Relaxed structures: F-43m GaAs(110) on R-3m AgInO2(01-12)

3 cells of GaAs(110) on 3 of AgInO2(01-12), with [1-1-2] along [01-1-1]; the film is strained by +0.4% and −4.9% in the plane and +1.6% along its normal. The learned potential PET-MAD placed the film on the substrate, for up to three pairs of terminations. DFT then relaxed up to 6 Å on each side of the interface, with the rest of the substrate held and the rest of the film rigid, and the same atoms of each slab alone.

The strained slab of F-43m GaAs(110) alone (36 As and 36 Ga atoms), relaxed in r2SCAN+rVV10:
72
Lattice="0 6.5816 0 -9.8264 0 0 0 0 36" pbc="T T F"
As -2.435 1.033 6.567
As -5.711 3.226 6.567
As -8.986 5.42 6.567
Ga -0.124 0.915 7.255
Ga -3.4 3.11 7.255
Ga -6.676 5.303 7.255
Ga -3.155 0.175 8.77
Ga -6.43 2.369 8.77
Ga -9.706 4.563 8.77
As -5.602 0.114 8.894
As -8.877 2.308 8.894
As -2.326 4.502 8.894
Ga -9.734 1.249 10.921
As -2.348 1.194 10.868
As -5.624 3.387 10.868
Ga -3.183 3.443 10.921
As -8.899 5.581 10.868
Ga -6.458 5.637 10.921
As -5.607 0.117 12.924
Ga -3.169 0.161 12.925
As -8.882 2.311 12.924
Ga -6.445 2.355 12.925
Ga -9.72 4.549 12.925
As -2.331 4.505 12.924
As -2.331 1.214 14.955
Ga -9.72 1.258 14.955
As -5.607 3.408 14.955
Ga -3.169 3.452 14.955
As -8.882 5.602 14.955
Ga -6.445 5.646 14.955
As -5.607 0.117 16.985
Ga -3.169 0.161 16.985
As -8.882 2.311 16.985
Ga -6.445 2.355 16.985
Ga -9.72 4.549 16.985
As -2.331 4.505 16.985
As -2.331 1.214 19.015
Ga -9.72 1.258 19.015
As -5.607 3.408 19.015
Ga -3.169 3.452 19.015
As -8.882 5.602 19.015
Ga -6.445 5.646 19.015
As -5.607 0.117 21.045
Ga -3.169 0.161 21.046
As -8.882 2.311 21.045
Ga -6.445 2.355 21.046
Ga -9.72 4.549 21.046
As -2.331 4.505 21.045
As -2.331 1.214 23.075
Ga -9.72 1.258 23.076
As -5.607 3.408 23.075
Ga -3.169 3.452 23.076
As -8.882 5.602 23.075
Ga -6.445 5.646 23.076
As -5.623 0.097 25.123
Ga -3.181 0.15 25.083
As -8.899 2.291 25.123
Ga -6.457 2.344 25.083
Ga -9.732 4.538 25.083
As -2.348 4.485 25.123
As -2.323 1.206 27.106
As -5.599 3.4 27.106
As -8.874 5.594 27.106
Ga -9.702 1.262 27.227
Ga -3.151 3.456 27.227
Ga -6.426 5.65 27.227
Ga -6.68 2.009 28.746
Ga -0.129 4.203 28.746
Ga -3.404 6.397 28.746
As -8.989 2.124 29.43
As -2.438 4.318 29.43
As -5.714 6.512 29.43
